Relaxed surfaces of CuTlAl2Te4 (I-4m2)

Miller indices refer to the conventional cell with roughly a = 4.2 Å, c = 25.9 Å. A slab's termination, or an adsorbate's site, needn't be the most stable one. Unless it was free, the lattice is the bulk crystal's, which may come from another functional.

A (001) slab (4 Al, 2 Cu, 8 Te and 2 Tl atoms), relaxed in r2SCAN+rVV10:
16
Lattice="5.8916 0 0 0 5.8916 0 0 0 27.8721" pbc="T T F"
Tl 1.473 1.473 7.648
Te 4.419 1.473 9.239
Te 1.473 4.419 9.253
Al 3.001 2.992 10.859
Al 5.837 5.846 10.859
Te 1.473 1.473 12.411
Te 4.419 4.419 12.531
Cu 2.885 0 13.936
Cu 0.061 2.946 13.936
Te 4.419 1.473 15.341
Te 1.473 4.419 15.461
Al 5.837 0.046 17.013
Al 3.001 2.9 17.013
Te 1.473 1.473 18.619
Te 4.419 4.419 18.633
Tl 1.473 4.419 20.224

A (001) slab (8 Al, 4 Cu, 16 Te and 4 Tl atoms), relaxed in r2SCAN+rVV10 with the first 18 atoms held:
32
Lattice="5.8916 0 0 0 5.8916 0 0 0 41.3441" pbc="T T F"
Cu 2.946 0 13.936
Cu 0 2.946 13.936
Te 4.419 1.473 15.391
Te 1.473 4.419 15.391
Al 0 0 16.957
Al 2.946 2.946 16.957
Te 1.473 1.473 18.531
Te 4.419 4.419 18.531
Tl 4.419 1.473 20.672
Tl 1.473 4.419 20.672
Te 1.473 1.473 22.813
Te 4.419 4.419 22.813
Al 2.946 0 24.387
Al 0 2.946 24.387
Te 4.419 1.473 25.953
Te 1.473 4.419 25.953
Cu 0 0 27.408
Cu 2.946 2.946 27.408
Tl 1.473 1.473 7.642
Te 4.419 1.473 9.241
Te 1.473 4.419 9.241
Al 2.985 2.985 10.854
Al 5.852 5.853 10.854
Te 1.473 1.473 12.429
Te 4.419 4.419 12.502
Te 1.473 1.473 28.842
Te 4.419 4.419 28.915
Al 2.906 0.039 30.49
Al 0.04 2.907 30.49
Te 4.419 1.473 32.103
Te 1.473 4.419 32.103
Tl 4.419 4.419 33.702
